Relaxed point defects in MgTa2O6 (R3)

Each is one defect in a periodic cell, named by the atoms that it adds and removes. Nearby atoms may have rearranged, and its site needn't be the most stable one. Unless it was free, the lattice is the bulk crystal's, which may come from another functional.

One interstitial He atom (HeMg2O12Ta4), relaxed in r2SCAN with the lattice free:
19
Lattice="2.6237 4.5445 0 2.6237 -4.5445 0 0 6.0593 -9.2572" pbc="T T T"
Ta 2.622 1.488 -9.171
O 2.943 3.067 -8.187
O 1.206 4.966 -8.187
O 3.718 5.521 -8.187
He 2.622 7.548 -7.875
Ta 2.622 4.518 -6.775
O 1.665 3.154 -5.798
O 4.282 4.371 -5.798
O 1.92 6.029 -5.798
Mg 2.622 1.488 -5.092
Ta 2.622 -1.541 -4.515
O 3.051 0.041 -3.564
O 1.155 1.841 -3.564
O 3.661 2.583 -3.564
Ta 2.622 1.488 -2.167
O 1.671 0.123 -1.19
O 4.28 1.347 -1.19
O 1.916 2.995 -1.19
Mg 2.622 -1.541 -0.456
